Relaxed surfaces of Ta16O31Ba8 (I4/mmm)

Miller indices refer to the conventional cell with roughly a = 4.2 Å, c = 86.4 Å. A slab's termination, or an adsorbate's site, needn't be the most stable one. Unless it was free, the lattice is the bulk crystal's, which may come from another functional.

A (001) slab (8 Ba, 31 O and 16 Ta atoms), relaxed in r2SCAN:
55
Lattice="4.1688 0 0 0 4.1688 0 0 0 56.4289" pbc="T T F"
O 0 0 7.944
Ba 2.084 2.084 7.949
Ta 0 0 9.879
O 2.084 0 9.868
O 0 2.084 9.868
O 0 0 11.865
Ba 2.084 2.084 11.989
O 2.084 0 13.878
O 0 2.084 13.878
Ta 0 0 14.034
Ta 2.084 0 16.007
Ta 0 2.084 16.007
O 2.084 2.084 16.004
Ta 0 0 17.978
O 2.084 0 18.131
O 0 2.084 18.131
O 0 0 20.142
Ba 2.084 2.084 20.051
Ta 0 0 22.11
O 2.084 0 22.11
O 0 2.084 22.11
O 0 0 24.078
Ba 2.084 2.084 24.171
O 2.084 0 26.088
O 0 2.084 26.088
Ta 0 0 26.242
Ta 2.084 0 28.214
Ta 0 2.084 28.214
O 2.084 2.084 28.214
Ta 0 0 30.187
O 2.084 0 30.341
O 0 2.084 30.341
Ba 2.084 2.084 32.258
O 0 0 32.351
Ta 0 0 34.319
O 2.084 0 34.319
O 0 2.084 34.319
O 0 0 36.287
Ba 2.084 2.084 36.378
O 2.084 0 38.298
O 0 2.084 38.298
Ta 0 0 38.451
Ta 2.084 0 40.422
Ta 0 2.084 40.422
O 2.084 2.084 40.425
Ta 0 0 42.395
O 2.084 0 42.551
O 0 2.084 42.551
Ba 2.084 2.084 44.44
O 0 0 44.563
Ta 0 0 46.55
O 2.084 0 46.561
O 0 2.084 46.561
O 0 0 48.485
Ba 2.084 2.084 48.48

A (101) slab (24 Ba, 93 O and 48 Ta atoms), relaxed in r2SCAN with the first 59 atoms held:
165
Lattice="4.1688 0 0 -2.0844 43.246 0 0 0 28.1889" pbc="T T F"
Ba 0 22.782 11.872
O 2.084 24.636 11.961
Ba 0 26.767 12.064
O 2.084 28.629 12.154
O 0 30.746 12.256
Ta 2.084 30.756 12.256
O 2.084 32.876 12.359
Ba 0 34.793 12.451
O 2.084 36.848 12.55
Ba 0 38.907 12.65
O 2.084 40.821 12.742
O 0 42.945 12.845
Ta 2.084 42.945 12.845
O 0 1.822 12.947
Ba 2.084 3.737 13.039
O 0 5.795 13.139
Ba 2.084 7.851 13.238
O 0 9.767 13.33
Ta 0 11.887 13.433
O 2.084 11.897 13.433
O 0 14.015 13.535
Ba 2.084 15.877 13.625
O 0 18.007 13.728
Ba 2.084 19.862 13.818
O 2.084 22.553 13.947
O 0 24.536 14.043
Ta 2.084 24.561 14.044
O 2.084 26.517 14.139
O 0 28.528 14.236
Ta 2.084 28.686 14.243
Ta 0 30.656 14.338
Ta 2.084 32.623 14.433
O 0 32.776 14.441
O 2.084 34.782 14.537
O 0 36.748 14.632
Ta 2.084 36.748 14.632
O 2.084 38.714 14.727
O 0 40.721 14.824
Ta 2.084 40.873 14.831
Ta 0 42.844 14.927
Ta 0 1.569 15.022
O 2.084 1.722 15.029
O 0 3.728 15.126
Ta 0 5.694 15.221
O 2.084 5.695 15.221
O 0 7.66 15.316
O 2.084 9.666 15.412
Ta 0 9.82 15.42
Ta 2.084 11.786 15.515
Ta 0 13.756 15.61
O 2.084 13.914 15.617
O 0 15.925 15.714
Ta 0 17.882 15.809
O 2.084 17.907 15.81
O 0 19.889 15.906
Ba 0 22.581 16.036
O 2.084 24.435 16.125
Ba 0 26.566 16.228
O 2.084 28.428 16.318
Ba 0 26.96 8.016
O 2.084 28.843 8
O 0 30.958 8.022
Ta 2.084 30.936 8.173
O 2.084 33.07 8.208
Ba 0 34.836 8.334
O 2.084 37.045 8.51
Ba 0 39.245 8.548
O 2.084 41.025 8.587
O 0 43.149 8.603
O 0 2.018 8.791
Ta 2.084 43.141 8.753
Ba 2.084 3.789 8.92
O 0 5.991 9.099
Ba 2.084 8.182 9.136
O 0 9.968 9.172
O 2.084 12.094 9.187
Ta 0 12.072 9.339
O 0 14.208 9.368
Ba 2.084 15.893 9.448
Ba 2.084 20.076 9.621
O 0 18.313 9.685
Ta 2.084 24.623 9.904
O 0 24.735 9.874
O 2.084 26.676 9.944
O 2.084 22.709 10.013
Ta 2.084 28.879 10.022
O 0 28.715 10.098
Ta 0 30.848 10.111
Ta 2.084 32.798 10.228
O 0 32.973 10.293
O 2.084 34.971 10.364
Ta 2.084 36.951 10.408
O 0 36.948 10.469
O 2.084 38.926 10.556
Ta 2.084 41.101 10.627
O 0 40.917 10.674
Ta 0 43.048 10.699
Ta 0 1.746 10.815
O 2.084 1.925 10.879
O 0 3.917 10.953
Ta 0 5.896 10.999
O 2.084 5.894 11.057
O 0 7.871 11.144
Ta 0 10.044 11.216
O 2.084 9.861 11.262
Ta 2.084 11.989 11.285
Ta 0 13.931 11.399
O 2.084 14.115 11.461
O 0 16.12 11.515
Ta 0 18.086 11.607
O 2.084 18.097 11.629
O 0 20.087 11.798
O 0 30.559 16.445
Ta 2.084 30.554 16.51
O 2.084 32.673 16.568
Ba 0 34.537 16.685
O 2.084 36.65 16.665
Ba 0 38.754 16.889
O 2.084 40.621 16.954
O 0 42.742 17.042
Ta 2.084 42.739 17.111
O 0 1.615 17.159
Ba 2.084 3.48 17.274
O 0 5.595 17.253
Ba 2.084 7.699 17.478
O 0 9.565 17.543
O 2.084 11.688 17.631
Ta 0 11.682 17.7
O 0 13.804 17.748
O 0 17.749 17.828
Ba 2.084 15.646 17.882
O 2.084 22.351 17.942
Ba 2.084 19.75 17.984
O 0 24.321 18.137
Ta 2.084 24.433 18.249
O 2.084 26.353 18.182
Ta 2.084 28.492 18.347
O 0 28.356 18.548
Ta 0 30.453 18.463
Ta 2.084 32.422 18.571
O 2.084 34.604 18.636
O 0 36.556 18.612
Ta 2.084 36.558 18.569
O 0 32.531 18.784
O 2.084 38.495 18.823
Ta 2.084 40.675 18.973
Ta 0 42.644 19.062
Ta 0 1.367 19.163
O 0 3.55 19.223
Ta 0 5.503 19.157
O 2.084 5.501 19.2
O 0 40.546 19.178
O 2.084 1.476 19.379
O 0 7.44 19.412
Ta 0 9.62 19.563
Ta 2.084 11.586 19.652
Ta 0 17.699 19.739
O 2.084 9.488 19.767
Ta 0 13.55 19.757
O 0 15.738 19.813
O 2.084 17.701 19.807
O 0 19.647 19.843
O 2.084 13.663 19.971
Ba 0 22.454 20.097
O 2.084 23.958 20.071

A (101) slab (24 Ba, 93 O and 48 Ta atoms), relaxed in r2SCAN with the first 59 atoms held:
165
Lattice="4.1688 0 0 -2.0844 43.246 0 0 0 28.2023" pbc="T T F"
O 0 20.09 11.845
Ba 0 22.782 11.974
O 2.084 24.636 12.064
Ba 0 26.767 12.167
O 2.084 28.629 12.257
O 0 30.746 12.359
Ta 2.084 30.756 12.359
O 2.084 32.876 12.462
Ba 0 34.793 12.554
O 2.084 36.848 12.653
Ba 0 38.907 12.753
O 2.084 40.821 12.845
O 0 42.945 12.947
Ta 2.084 42.945 12.947
O 0 1.822 13.05
Ba 2.084 3.737 13.142
O 0 5.795 13.242
Ba 2.084 7.851 13.341
O 0 9.767 13.433
Ta 0 11.887 13.536
O 2.084 11.897 13.536
O 0 14.015 13.638
Ba 2.084 15.877 13.728
O 0 18.007 13.831
Ba 2.084 19.862 13.92
O 2.084 22.553 14.05
O 0 24.536 14.146
Ta 2.084 24.561 14.147
O 2.084 26.517 14.241
O 0 28.528 14.339
Ta 2.084 28.686 14.346
Ta 0 30.656 14.441
Ta 2.084 32.623 14.536
O 0 32.776 14.543
O 2.084 34.782 14.64
O 0 36.748 14.735
Ta 2.084 36.748 14.735
O 2.084 38.714 14.83
O 0 40.721 14.927
Ta 2.084 40.873 14.934
Ta 0 42.844 15.029
Ta 0 1.569 15.124
O 2.084 1.722 15.132
O 0 3.728 15.229
Ta 0 5.694 15.323
O 2.084 5.695 15.324
O 0 7.66 15.418
O 2.084 9.666 15.515
Ta 0 9.82 15.523
Ta 2.084 11.786 15.617
Ta 0 13.756 15.713
O 2.084 13.914 15.72
O 0 15.925 15.817
Ta 0 17.882 15.912
O 2.084 17.907 15.913
O 0 19.889 16.008
Ba 0 22.581 16.138
O 2.084 24.435 16.228
Ba 0 26.566 16.331
O 2.084 25.039 8.082
Ba 0 26.845 8.106
O 2.084 28.83 8.118
O 0 30.952 8.126
Ta 2.084 30.919 8.272
O 2.084 33.07 8.312
Ba 0 34.826 8.432
O 2.084 37.05 8.611
Ba 0 39.243 8.652
O 2.084 41.025 8.69
O 0 43.15 8.706
O 0 2.019 8.895
Ta 2.084 43.141 8.856
Ba 2.084 3.79 9.022
O 0 5.991 9.202
Ba 2.084 8.183 9.238
O 0 9.967 9.276
O 2.084 12.093 9.29
Ta 0 12.074 9.442
O 0 14.207 9.472
Ba 2.084 15.904 9.544
O 0 18.274 9.789
Ba 2.084 20.117 9.763
Ta 2.084 24.665 9.878
O 2.084 22.721 10.11
O 0 24.768 10.056
Ta 2.084 28.87 10.132
O 2.084 26.718 10.164
O 0 28.722 10.2
Ta 0 30.846 10.212
Ta 2.084 32.795 10.326
O 0 32.974 10.395
O 2.084 34.972 10.465
Ta 2.084 36.95 10.508
O 0 36.949 10.57
O 2.084 38.926 10.659
Ta 2.084 41.101 10.729
O 0 40.918 10.777
Ta 0 43.048 10.802
Ta 0 1.747 10.917
O 2.084 1.925 10.982
O 0 3.918 11.056
Ta 0 5.896 11.101
O 2.084 5.894 11.159
O 0 7.871 11.248
Ta 0 10.044 11.318
O 2.084 9.861 11.365
Ta 2.084 11.99 11.388
Ta 0 13.932 11.501
O 2.084 14.115 11.563
O 0 16.115 11.626
Ta 0 18.08 11.701
O 2.084 18.094 11.74
O 2.084 28.447 16.469
O 0 30.567 16.551
Ta 2.084 30.565 16.62
O 2.084 32.687 16.669
Ba 0 34.546 16.786
O 2.084 36.654 16.768
Ba 0 38.757 16.991
O 2.084 40.622 17.057
O 0 42.743 17.144
Ta 2.084 42.74 17.213
O 0 1.616 17.262
Ba 2.084 3.48 17.376
O 0 5.594 17.356
Ba 2.084 7.696 17.579
O 0 9.559 17.645
O 2.084 11.684 17.732
Ta 0 11.676 17.801
O 0 13.796 17.851
O 0 17.728 17.926
Ba 2.084 15.645 17.978
Ba 2.084 19.791 18.142
O 2.084 22.399 18.105
O 0 24.384 18.291
Ta 2.084 24.493 18.292
O 2.084 26.395 18.352
Ta 2.084 28.523 18.489
Ta 0 30.482 18.57
O 0 28.39 18.687
Ta 2.084 32.44 18.676
O 2.084 34.616 18.741
O 0 36.565 18.715
Ta 2.084 36.566 18.673
O 0 32.556 18.891
O 2.084 38.504 18.926
Ta 2.084 40.678 19.077
Ta 0 42.646 19.164
Ta 0 1.367 19.266
O 0 3.548 19.326
Ta 0 5.501 19.26
O 2.084 5.499 19.303
O 0 40.549 19.282
O 2.084 1.477 19.483
O 0 7.437 19.515
Ta 0 9.614 19.664
Ta 2.084 11.578 19.752
Ta 0 17.682 19.834
O 2.084 9.482 19.869
Ta 0 13.545 19.857
O 0 15.713 19.909
O 2.084 17.672 19.904
O 0 19.609 19.92
O 2.084 13.654 20.073
Ba 0 22.492 20.211

A (105) slab (24 Ba, 93 O and 48 Ta atoms), relaxed in r2SCAN with the first 61 atoms held:
165
Lattice="4.1688 0 0 -2.0844 44.4352 0 0 0 27.8243" pbc="T T F"
Ba 2.084 16.234 11.699
O 2.084 25.15 11.706
O 0 7.846 11.819
O 0 43.946 11.952
Ta 2.084 43.946 11.952
O 2.084 35.611 12.086
O 0 18.307 12.199
Ba 0 27.224 12.206
O 2.084 9.799 12.29
Ta 0 9.948 12.326
O 0 1.578 12.451
O 0 37.524 12.547
Ta 2.084 37.525 12.547
Ba 2.084 20.112 12.635
O 2.084 29.036 12.643
Ta 2.084 11.862 12.788
Ba 2.084 3.441 12.901
O 2.084 39.438 13.009
O 0 31.097 13.141
Ta 2.084 31.106 13.143
Ta 0 13.779 13.251
O 2.084 13.933 13.288
O 2.084 22.732 13.267
O 0 5.444 13.384
O 0 41.391 13.48
Ta 2.084 41.54 13.516
O 2.084 33.17 13.641
O 0 24.661 13.732
Ta 2.084 24.686 13.738
O 0 15.89 13.76
Ba 2.084 7.445 13.867
Ta 0 43.457 13.979
Ba 0 35.035 14.091
Ta 0 17.794 14.219
O 2.084 17.819 14.225
O 2.084 26.589 14.197
O 0 9.31 14.317
Ta 0 0.94 14.441
O 2.084 1.089 14.477
O 2.084 37.035 14.573
O 0 19.748 14.691
O 0 28.547 14.67
Ta 2.084 28.701 14.707
Ta 0 11.373 14.814
O 2.084 11.383 14.817
O 0 3.042 14.949
Ba 0 39.039 15.057
Ta 0 30.618 15.169
O 0 13.444 15.314
Ba 0 22.368 15.323
Ta 0 4.955 15.41
O 2.084 4.956 15.41
O 2.084 40.902 15.506
Ta 2.084 32.532 15.631
O 0 32.681 15.667
Ba 2.084 15.256 15.751
O 2.084 24.172 15.758
O 0 6.869 15.872
O 0 42.969 16.005
Ta 2.084 42.969 16.005
O 2.084 34.633 16.138
O 2.084 0.659 7.834
Ta 0 0.688 8.024
O 2.084 10.952 8.041
O 2.084 36.844 7.98
Ta 0 10.989 8.311
Ba 0 28.175 8.264
O 0 2.658 8.444
O 0 19.525 8.401
Ba 2.084 21.006 8.597
O 2.084 29.965 8.6
Ta 2.084 12.906 8.801
O 0 38.538 8.76
Ta 2.084 38.507 8.758
Ba 2.084 4.341 8.923
O 2.084 40.495 8.893
O 0 32.048 9.017
O 2.084 14.967 9.125
Ta 2.084 31.99 9.166
Ta 0 14.794 9.259
Ba 0 35.685 9.311
O 2.084 23.611 9.434
O 0 6.311 9.467
O 0 42.364 9.482
Ta 2.084 42.438 9.455
O 2.084 34.026 9.552
Ba 2.084 8.36 9.748
Ta 2.084 25.492 9.715
O 0 25.617 9.699
Ta 2.084 0.004 9.83
O 0 16.84 9.819
Ta 0 18.742 10.109
O 2.084 27.517 10.096
O 0 10.297 10.192
O 2.084 18.819 10.239
Ta 0 1.917 10.389
O 2.084 2.066 10.47
O 0 29.481 10.648
Ta 2.084 29.654 10.604
O 2.084 38.087 10.597
Ta 0 12.391 10.676
O 2.084 12.393 10.751
O 0 20.695 10.816
O 0 3.988 10.952
Ba 0 40.042 11.026
Ta 0 31.585 11.055
O 0 14.425 11.24
Ba 0 23.257 11.272
Ta 0 5.932 11.351
O 2.084 5.91 11.371
O 2.084 41.899 11.445
Ta 2.084 33.526 11.511
O 0 33.634 11.6
O 0 17.252 16.16
Ba 0 26.159 16.319
O 2.084 8.843 16.354
O 0 0.595 16.54
Ta 0 8.948 16.451
O 0 36.575 16.576
Ta 2.084 36.584 16.612
Ba 2.084 19.211 16.666
O 2.084 28.041 16.716
Ta 2.084 10.891 16.904
O 2.084 38.518 16.92
Ba 2.084 2.421 16.968
O 2.084 21.775 17.134
O 0 30.079 17.206
O 2.084 12.994 17.309
Ta 2.084 30.079 17.279
O 0 4.4 17.357
Ta 0 12.822 17.352
O 0 40.44 17.616
O 0 23.634 17.734
Ta 2.084 40.542 17.703
O 0 14.952 17.844
O 2.084 32.178 17.768
Ta 2.084 23.703 17.864
Ta 0 42.513 17.946
O 2.084 16.855 18.216
Ta 0 16.968 18.212
O 2.084 25.611 18.154
Ba 0 34.164 18.166
O 0 8.448 18.408
O 0 18.862 18.442
Ta 2.084 44.38 18.449
O 2.084 36.165 18.475
O 2.084 0.014 18.677
Ba 2.084 6.776 18.687
Ta 2.084 27.674 18.696
Ta 0 10.487 18.793
O 0 27.498 18.835
O 2.084 10.429 18.941
O 0 1.973 18.971
Ba 0 38.168 19.137
Ta 0 3.941 19.188
O 2.084 3.924 19.195
Ta 0 29.561 19.153
O 0 12.513 19.354
Ba 0 21.427 19.362
O 2.084 39.674 19.372
O 2.084 22.913 19.566
Ta 2.084 31.483 19.638
Ba 2.084 14.322 19.686
O 0 31.509 19.921
O 0 5.605 19.986

A (100) slab (40 Ba, 155 O and 80 Ta atoms), relaxed in r2SCAN:
275
Lattice="4.1688 0 0 0 86.3915 0 0 0 24.1375" pbc="T T F"
O 0 28.953 7.718
O 0 33.121 7.716
O 0 41.112 7.719
O 0 45.279 7.719
O 0 53.271 7.716
O 0 57.439 7.718
O 2.084 0 7.827
O 2.084 12.224 7.824
O 2.084 74.167 7.824
O 0 2.126 7.919
O 0 10.098 7.918
O 0 14.35 7.904
Ba 2.084 16.067 7.905
Ba 2.084 20.218 7.889
Ta 2.084 29.075 7.934
Ta 0 31.037 7.947
Ta 2.084 33.001 7.938
Ta 2.084 41.232 7.939
Ta 0 43.196 7.95
Ta 2.084 45.159 7.939
Ta 2.084 53.39 7.938
Ta 0 55.354 7.947
Ta 2.084 57.316 7.934
Ba 2.084 66.174 7.889
Ba 2.084 70.324 7.905
O 0 72.041 7.904
O 0 76.294 7.918
O 0 84.265 7.919
Ta 0 0 7.978
Ba 2.084 3.911 7.963
O 0 6.118 8.029
Ba 2.084 8.305 7.968
Ta 0 12.214 7.977
O 0 18.52 8.011
O 2.084 26.895 7.961
O 2.084 35.17 7.967
O 2.084 39.064 7.967
O 2.084 47.328 7.967
O 2.084 51.221 7.967
O 2.084 59.496 7.961
O 0 67.871 8.011
Ta 0 74.178 7.977
Ba 2.084 78.086 7.968
O 0 80.273 8.029
Ba 2.084 82.48 7.963
O 0 24.929 8.07
Ta 2.084 24.943 8.122
O 0 37.117 8.081
Ta 2.084 37.117 8.122
O 0 49.275 8.081
Ta 2.084 49.275 8.122
Ta 2.084 61.449 8.122
O 0 61.463 8.07
O 2.084 22.98 8.165
O 2.084 63.412 8.165
Ta 2.084 0 9.928
Ta 0 1.951 9.948
Ta 0 6.113 9.937
Ta 0 10.277 9.95
Ta 2.084 12.227 9.929
Ta 0 14.175 9.937
O 0 16.371 9.924
Ba 0 27.067 9.908
O 2.084 28.92 9.949
Ta 2.084 31.039 9.907
O 2.084 33.16 9.949
Ba 0 35.029 9.931
Ba 0 39.206 9.931
Ta 2.084 43.196 9.91
Ba 0 47.186 9.931
Ba 0 51.363 9.931
O 2.084 53.232 9.949
Ta 2.084 55.352 9.907
O 2.084 57.471 9.949
Ba 0 59.325 9.908
O 0 70.021 9.924
Ta 0 72.217 9.937
Ta 2.084 74.165 9.929
Ta 0 76.114 9.95
Ta 0 80.279 9.937
Ta 0 84.441 9.948
O 2.084 2.131 10.005
O 0 4.134 9.979
O 2.084 6.114 9.992
O 0 8.093 9.985
O 2.084 10.096 10.007
O 2.084 14.362 9.996
Ta 0 18.335 9.963
O 2.084 18.35 9.97
Ba 0 23.011 9.99
O 2.084 25.014 10.046
O 0 31.038 9.969
O 2.084 37.117 10.032
O 2.084 41.075 9.95
O 0 43.196 9.971
O 2.084 45.317 9.95
O 2.084 49.275 10.032
O 0 55.353 9.969
O 2.084 61.378 10.046
Ba 0 63.38 9.99
O 2.084 68.042 9.97
Ta 0 68.056 9.963
O 2.084 72.029 9.996
O 2.084 76.295 10.007
O 0 78.298 9.985
O 2.084 80.278 9.992
O 0 82.257 9.979
O 2.084 84.261 10.005
O 0 20.348 10.084
O 0 66.044 10.084
Ta 0 0 12.069
O 2.084 0 12.069
O 0 2.116 12.069
Ba 2.084 4.03 12.069
O 0 6.111 12.069
Ba 2.084 8.195 12.069
O 0 10.118 12.069
Ta 0 12.234 12.069
O 2.084 12.239 12.069
O 0 14.361 12.069
Ba 2.084 16.216 12.069
O 0 18.31 12.069
Ba 2.084 20.231 12.069
O 2.084 22.991 12.069
O 0 24.962 12.069
Ta 2.084 24.99 12.069
O 2.084 26.95 12.069
O 0 28.929 12.069
Ta 2.084 29.088 12.069
Ta 0 31.041 12.069
Ta 2.084 32.994 12.069
O 0 33.152 12.069
O 2.084 35.144 12.069
O 0 37.117 12.069
Ta 2.084 37.117 12.069
O 2.084 39.09 12.069
O 0 41.084 12.069
Ta 2.084 41.24 12.069
Ta 0 43.196 12.069
Ta 2.084 45.151 12.069
O 0 45.307 12.069
O 2.084 47.302 12.069
O 0 49.275 12.069
Ta 2.084 49.274 12.069
O 2.084 51.247 12.069
O 0 53.239 12.069
Ta 2.084 53.398 12.069
Ta 0 55.35 12.069
Ta 2.084 57.304 12.069
O 0 57.462 12.069
O 2.084 59.441 12.069
O 0 61.429 12.069
Ta 2.084 61.401 12.069
O 2.084 63.4 12.069
Ba 2.084 66.161 12.069
O 0 68.082 12.069
Ba 2.084 70.176 12.069
O 0 72.031 12.069
Ta 0 74.158 12.069
O 2.084 74.153 12.069
O 0 76.274 12.069
Ba 2.084 78.196 12.069
O 0 80.28 12.069
Ba 2.084 82.362 12.069
O 0 84.275 12.069
O 2.084 2.131 14.133
O 2.084 6.114 14.145
O 2.084 10.096 14.131
O 2.084 14.362 14.142
O 0 20.348 14.054
Ba 0 23.011 14.148
O 2.084 25.014 14.091
O 2.084 37.117 14.105
O 2.084 49.275 14.105
O 2.084 61.378 14.091
Ba 0 63.38 14.148
O 0 66.044 14.054
O 2.084 72.029 14.142
O 2.084 76.295 14.131
O 2.084 80.278 14.145
O 2.084 84.261 14.133
Ta 2.084 0 14.21
Ta 0 1.951 14.189
O 0 4.134 14.159
Ta 0 6.113 14.2
O 0 8.093 14.153
Ta 0 10.277 14.188
Ta 2.084 12.227 14.208
Ta 0 14.175 14.201
O 0 16.371 14.213
Ta 0 18.335 14.175
O 2.084 18.35 14.167
Ba 0 27.067 14.229
O 2.084 28.92 14.189
O 0 31.038 14.169
Ta 2.084 31.039 14.23
O 2.084 33.16 14.189
Ba 0 35.029 14.207
Ba 0 39.206 14.207
O 2.084 41.075 14.187
O 0 43.196 14.167
Ta 2.084 43.196 14.227
O 2.084 45.317 14.187
Ba 0 47.186 14.207
Ba 0 51.363 14.207
O 2.084 53.232 14.189
O 0 55.353 14.169
Ta 2.084 55.352 14.23
O 2.084 57.471 14.189
Ba 0 59.325 14.229
O 2.084 68.042 14.167
Ta 0 68.056 14.175
O 0 70.021 14.213
Ta 0 72.217 14.201
Ta 2.084 74.165 14.208
Ta 0 76.114 14.188
O 0 78.298 14.153
Ta 0 80.279 14.2
O 0 82.257 14.159
Ta 0 84.441 14.189
O 2.084 22.98 15.972
Ta 2.084 24.943 16.016
Ta 2.084 37.117 16.015
Ta 2.084 49.275 16.015
Ta 2.084 61.449 16.016
O 2.084 63.412 15.972
O 0 6.118 16.109
O 0 18.52 16.126
O 0 24.929 16.068
O 0 37.117 16.057
O 0 49.275 16.057
O 0 61.463 16.068
O 0 67.871 16.126
O 0 80.273 16.109
Ta 0 0 16.159
O 0 2.126 16.219
Ba 2.084 3.911 16.175
Ba 2.084 8.305 16.169
O 0 10.098 16.219
Ta 0 12.214 16.161
O 0 14.35 16.234
Ba 2.084 16.067 16.233
Ba 2.084 20.218 16.249
O 2.084 26.895 16.177
Ta 2.084 29.075 16.204
Ta 0 31.037 16.191
Ta 2.084 33.001 16.2
O 2.084 35.17 16.17
O 2.084 39.064 16.17
Ta 2.084 41.232 16.199
Ta 0 43.196 16.188
Ta 2.084 45.159 16.199
O 2.084 47.328 16.17
O 2.084 51.221 16.17
Ta 2.084 53.39 16.2
Ta 0 55.354 16.191
Ta 2.084 57.316 16.204
O 2.084 59.496 16.177
Ba 2.084 66.174 16.249
Ba 2.084 70.324 16.233
O 0 72.041 16.234
Ta 0 74.178 16.161
O 0 76.294 16.219
Ba 2.084 78.086 16.169
Ba 2.084 82.48 16.175
O 0 84.265 16.219
O 2.084 0 16.311
O 2.084 12.224 16.313
O 2.084 74.167 16.313
O 0 28.953 16.42
O 0 33.121 16.421
O 0 41.112 16.418
O 0 45.279 16.418
O 0 53.271 16.421
O 0 57.439 16.42

A (103) slab (24 Ba, 93 O and 48 Ta atoms), relaxed in r2SCAN with the first 63 atoms held:
165
Lattice="4.1688 0 0 -2.0844 43.646 0 0 0 27.9287" pbc="T T F"
O 0 9.677 11.722
O 2.084 38.956 11.748
O 2.084 24.609 11.777
Ta 0 11.778 12.026
O 2.084 11.788 12.027
O 0 40.945 12.036
Ba 0 26.72 12.083
Ta 2.084 41.096 12.058
O 0 13.886 12.331
O 2.084 28.565 12.35
Ta 0 43.049 12.34
Ta 0 1.355 12.623
O 2.084 1.507 12.645
Ba 2.084 15.731 12.598
O 0 30.664 12.654
Ta 2.084 30.674 12.655
O 0 3.495 12.933
O 0 17.842 12.904
O 2.084 32.774 12.959
Ta 0 5.443 13.215
O 2.084 5.443 13.215
Ba 2.084 19.679 13.17
Ba 0 34.673 13.234
O 0 7.391 13.497
O 2.084 36.71 13.529
O 2.084 22.347 13.556
O 2.084 9.379 13.785
Ta 0 9.531 13.807
O 0 24.311 13.84
Ta 2.084 24.336 13.844
Ba 0 38.749 13.824
Ta 2.084 11.479 14.089
O 2.084 26.274 14.124
O 2.084 40.646 14.099
Ta 0 13.431 14.371
O 2.084 13.587 14.394
O 0 28.267 14.413
Ta 2.084 28.424 14.435
O 0 42.75 14.403
Ta 2.084 42.75 14.403
O 0 1.208 14.708
O 0 15.58 14.682
Ta 0 30.375 14.718
Ba 2.084 3.105 14.982
Ta 0 17.519 14.963
O 2.084 17.543 14.966
Ta 2.084 32.324 15
O 0 32.476 15.022
O 0 5.145 15.278
O 0 19.508 15.251
O 2.084 34.463 15.31
Ba 2.084 7.181 15.573
Ba 0 22.175 15.637
O 0 36.411 15.592
Ta 2.084 36.412 15.592
O 0 9.08 15.847
O 2.084 24.012 15.903
O 2.084 38.359 15.874
Ta 0 11.181 16.152
O 2.084 11.191 16.153
Ba 0 26.123 16.209
O 0 40.348 16.162
Ta 2.084 40.499 16.183
O 0 41.723 7.695
O 2.084 12.549 7.818
Ta 0 12.564 7.996
Ta 2.084 41.775 7.969
Ba 0 27.296 8.072
O 0 14.6 8.225
O 2.084 29.166 8.235
Ta 2.084 0.092 8.275
O 2.084 2.175 8.393
Ta 0 2.019 8.545
Ba 2.084 16.231 8.502
O 0 31.27 8.46
Ta 2.084 31.237 8.608
O 2.084 33.353 8.849
O 0 4.144 8.861
O 0 18.524 8.909
Ba 2.084 20.303 9.005
Ba 0 35.116 9.15
Ta 0 6.03 9.317
O 2.084 6.039 9.281
O 0 7.979 9.412
O 2.084 37.228 9.54
Ba 0 39.261 9.644
O 2.084 9.981 9.685
Ta 0 10.078 9.658
O 2.084 22.864 9.662
Ta 2.084 24.783 9.737
O 0 24.895 9.716
Ta 2.084 12.074 9.867
O 2.084 41.26 9.898
O 2.084 26.825 9.959
Ta 0 14.029 10.229
Ta 2.084 29.013 10.25
Ta 2.084 43.397 10.187
O 2.084 14.196 10.307
O 0 28.841 10.312
O 0 43.4 10.262
Ta 0 30.963 10.528
O 0 1.836 10.558
O 0 16.184 10.563
Ba 2.084 3.692 10.804
Ta 0 18.135 10.815
O 2.084 18.14 10.824
Ta 2.084 32.894 10.833
O 0 33.06 10.91
O 0 5.742 11.201
O 0 20.104 11.185
O 2.084 35.027 11.2
Ba 2.084 7.852 11.424
Ta 2.084 36.996 11.441
Ba 0 22.743 11.513
O 0 36.979 11.474
O 0 13.298 16.486
O 2.084 27.96 16.506
Ta 0 42.449 16.513
O 2.084 0.932 16.739
Ta 0 0.747 16.773
Ba 2.084 15.116 16.807
O 0 30.055 16.802
Ta 2.084 30.05 16.865
O 0 2.899 17.043
O 0 17.194 16.962
O 2.084 32.146 17.138
O 2.084 4.849 17.325
Ba 2.084 19.17 17.307
Ta 0 4.864 17.377
Ba 0 34.023 17.385
O 0 6.82 17.501
O 2.084 21.759 17.509
O 2.084 36.04 17.579
O 0 23.698 17.895
O 2.084 8.828 17.984
Ta 2.084 23.799 18.019
Ta 0 8.94 18.066
Ta 2.084 10.929 18.137
O 2.084 25.714 18.142
O 2.084 40.163 18.206
Ta 0 12.833 18.447
Ta 2.084 42.199 18.43
Ta 2.084 27.821 18.517
Ba 0 38.525 18.591
O 0 42.169 18.587
O 2.084 12.941 18.669
O 0 27.657 18.707
O 0 0.651 18.814
O 0 15.005 18.752
Ta 0 29.751 18.799
Ta 0 16.961 18.861
O 2.084 16.961 18.929
Ba 2.084 2.405 18.989
Ta 2.084 31.706 19.101
O 0 18.893 19.151
O 0 4.582 19.262
O 0 31.775 19.33
O 2.084 33.77 19.4
Ta 2.084 35.763 19.446
O 0 35.73 19.458
Ba 2.084 6.704 19.672
Ba 0 21.653 19.669
O 0 8.217 19.812
O 2.084 23.15 19.786
O 2.084 37.496 20.061
